Relaxed point defects in Zr7HfN8 (Fm-3m)

Each is one defect in a periodic cell, named by the atoms that it adds and removes. Nearby atoms may have rearranged, and its site needn't be the most stable one. Unless it was free, the lattice is the bulk crystal's, which may come from another functional.

One N vacancy (Hf6N47Zr42), relaxed in r2SCAN:
95
Lattice="9.1569 4.5784 -4.5784 -13.7353 -18.3137 4.5784 -18.3137 0 0" pbc="T T T"
N -2.323 4.571 -4.576
N -9.151 -4.571 -2.263
Zr -6.877 -4.581 -2.286
N 0.01 -4.577 -2.256
Zr -11.447 -4.537 -2.287
Zr -13.728 -2.297 -2.286
N -11.447 -2.274 -2.29
Zr -9.167 -2.295 -2.289
N -6.868 -2.287 -2.287
Zr -4.569 -2.292 -2.296
N -2.287 -2.289 -2.275
Zr -0.007 -2.288 -2.298
N 2.289 -2.291 -2.292
Zr -11.449 0.005 -2.288
N -9.157 0.001 -2.327
Zr -6.867 -0.005 -2.29
N -4.58 0.006 -2.26
Zr -2.287 -0.005 -2.294
N 0 -0.002 -2.322
Zr 2.287 0.006 -2.285
N -11.446 2.287 -2.291
N -6.866 2.275 -2.289
N 2.288 2.29 -2.304
N -13.734 -0.006 -2.248
Zr -22.882 -13.721 0.023
Hf -18.324 -13.714 0.013
N -11.408 -13.732 0.003
N -18.308 -11.473 -0.008
N -9.147 -11.479 -0.002
Zr -20.604 -11.449 -0.041
Zr -16.034 -11.449 0.002
N -13.743 -11.405 0.004
Zr -11.447 -11.439 -0.003
Zr -6.854 -11.444 0.008
N -4.584 -11.41 -0.012
Zr -18.33 -9.17 0.013
N -15.993 -9.156 -0.001
N -11.482 -9.166 0.009
N -6.836 -9.158 0.001
Hf -4.563 -9.168 0.011
N -20.639 -9.147 -0.009
Hf -13.722 -9.146 -0.011
Zr -9.173 -9.143 -0.014
Zr -20.604 -6.875 0.003
Zr -16.011 -6.863 -0.003
N -13.741 -6.912 0.007
Zr -11.448 -6.866 0.042
Zr -6.878 -6.872 -0.009
N -4.588 -6.902 0.002
N -18.305 -6.84 -0.004
N -9.151 -6.833 0.012
Hf -18.318 -4.58 0.009
N -16.061 -4.571 -0.002
Zr -13.725 -4.602 -0.014
N -11.41 -4.566 0.013
Hf -9.167 -4.591 -0.022
N -6.902 -4.581 0.008
Zr -4.572 -4.567 -0.002
N -2.251 -4.581 -0.003
N -18.315 -2.318 -0.006
Zr -16.022 -2.284 0.005
N -13.735 -2.256 0.002
Zr -11.448 -2.294 -0.006
N -9.156 -2.33 0.006
Zr -6.871 -2.291 -0.005
N -4.579 -2.251 -0.001
Zr -2.288 -2.289 0.005
N -15.989 -0.013 -0.013
Zr -9.151 0.002 -0.012
Hf -4.583 -0.009 0.002
N -2.325 0.002 -0.007
N -13.743 -9.16 2.248
Zr -22.882 -16.017 2.292
Zr -18.321 -16.016 2.288
N -16.024 -16.022 2.291
Zr -13.728 -16.028 2.297
Zr -9.167 -16.025 2.295
Zr -20.605 -13.777 2.287
Zr -25.168 -13.733 2.285
N -22.898 -13.743 2.333
N -18.307 -13.748 2.255
Zr -16.035 -13.726 2.294
N -13.745 -13.737 2.323
Zr -11.447 -13.738 2.296
N -9.148 -13.732 2.262
Zr -18.273 -11.45 2.293
N -25.203 -11.449 2.292
Zr -22.934 -11.443 2.286
N -16.004 -11.443 2.286
Zr -13.716 -11.448 2.291
N -11.447 -11.447 2.29
Zr -9.177 -11.443 2.286
Zr -25.168 -9.165 2.287
Zr -11.447 -9.154 2.282
N -22.898 -9.145 2.253
